Relaxed structures from a DFT study of the reaction N2H4* + Cl* → NH2NH* + HCl* on Mo(110) precovered with 5.3 Cl per nm²

They can include metastable forms and reference structures, such as a clean host or a free molecule. Learned potentials proposed many of the starting structures, and made any amorphous part.

A slab (Cl6Mo64), relaxed in rev-vdW-DF2 with the first 32 atoms held:
70
Lattice="10.9074 0 0 -3.6358 10.2836 0 0 0 25" pbc="T T F"
Mo 0 0 6
Mo 2.727 0 6
Mo 5.454 0 6
Mo 8.181 0 6
Mo -0.909 2.571 6
Mo 1.818 2.571 6
Mo 4.545 2.571 6
Mo 7.272 2.571 6
Mo -1.818 5.142 6
Mo 0.909 5.142 6
Mo 3.636 5.142 6
Mo 6.363 5.142 6
Mo -2.727 7.713 6
Mo 0 7.713 6
Mo 2.727 7.713 6
Mo 5.454 7.713 6
Mo 0.909 1.285 8.226
Mo 3.636 1.285 8.226
Mo 6.363 1.285 8.226
Mo 9.089 1.285 8.226
Mo 0 3.856 8.226
Mo 2.727 3.856 8.226
Mo 5.454 3.856 8.226
Mo 8.181 3.856 8.226
Mo -0.909 6.427 8.226
Mo 1.818 6.427 8.226
Mo 4.545 6.427 8.226
Mo 7.272 6.427 8.226
Mo -1.818 8.998 8.226
Mo 0.909 8.998 8.226
Mo 3.636 8.998 8.226
Mo 6.363 8.998 8.226
Mo 0.021 0.008 10.44
Mo 2.724 0.023 10.443
Mo 4.558 2.579 10.427
Mo 0.919 5.126 10.446
Mo 6.341 5.131 10.424
Mo 4.562 10.263 10.448
Mo 1.816 2.584 10.48
Mo 7.283 2.561 10.474
Mo 9.99 2.563 10.464
Mo -1.814 5.133 10.482
Mo 3.613 5.147 10.473
Mo -0.001 7.712 10.474
Mo 2.732 7.719 10.506
Mo 5.448 7.715 10.469
Mo 8.175 7.708 10.461
Mo 1.836 10.282 10.478
Mo 0.887 1.272 12.574
Mo 6.347 1.27 12.562
Mo 9.139 1.274 12.645
Mo 2.812 3.81 12.589
Mo 5.461 3.87 12.609
Mo 8.084 3.909 12.607
Mo -0.837 6.399 12.586
Mo 4.677 6.397 12.593
Mo 0.849 9.018 12.562
Mo 6.294 9.06 12.586
Mo 3.654 1.258 12.653
Mo 0.007 3.857 12.717
Mo 1.775 6.414 12.732
Mo 7.337 6.411 12.652
Mo -1.844 8.987 12.714
Mo 3.6 9.002 12.767
Cl 2.153 0.52 14.581
Cl 9.284 2.969 14.559
Cl 1.622 4.609 14.588
Cl -2.096 7.215 14.578
Cl 5.126 8.019 14.568
Cl 1.898 8.192 14.607
